Relaxed structures from a DFT study of the gas-phase protolysis TaI5 + CH3OH → Ta(CH3O)I4 + HI

They can include metastable forms and fragments. Learned potentials proposed many of the starting structures.

A free molecule (1 C, 3 H, 4 I, 1 O and 1 Ta atoms, singlet), relaxed in ωB97X-D3(BJ):
10
pbc="F F F"
Ta 0.084 -0.058 1.307
C -0.018 -0.03 -1.88
H -1.08 -0.226 -2.097
H 0.618 -0.708 -2.469
H 0.226 1.018 -2.119
O 0.212 -0.248 -0.514
I 0.901 2.427 0.97
I -2.445 -0.766 1.078
I -0.35 0.49 3.89
I 1.852 -1.898 1.833

The reactants' complex (1 C, 4 H, 5 I, 1 O and 1 Ta atoms, singlet), relaxed in ωB97X-D3(BJ):
12
pbc="F F F"
Ta 1.287 0.438 0.603
I 3.68 0.653 1.544
I 1.822 0.547 -1.994
I -0.015 0.238 2.965
I 0.741 3.042 0.611
I 1.289 -2.234 0.485
C -1.51 -0.68 -1.01
H -0.827 -0.826 -1.854
H -1.66 -1.635 -0.485
H -2.465 -0.268 -1.366
O -0.888 0.279 -0.133
H -1.455 0.446 0.635
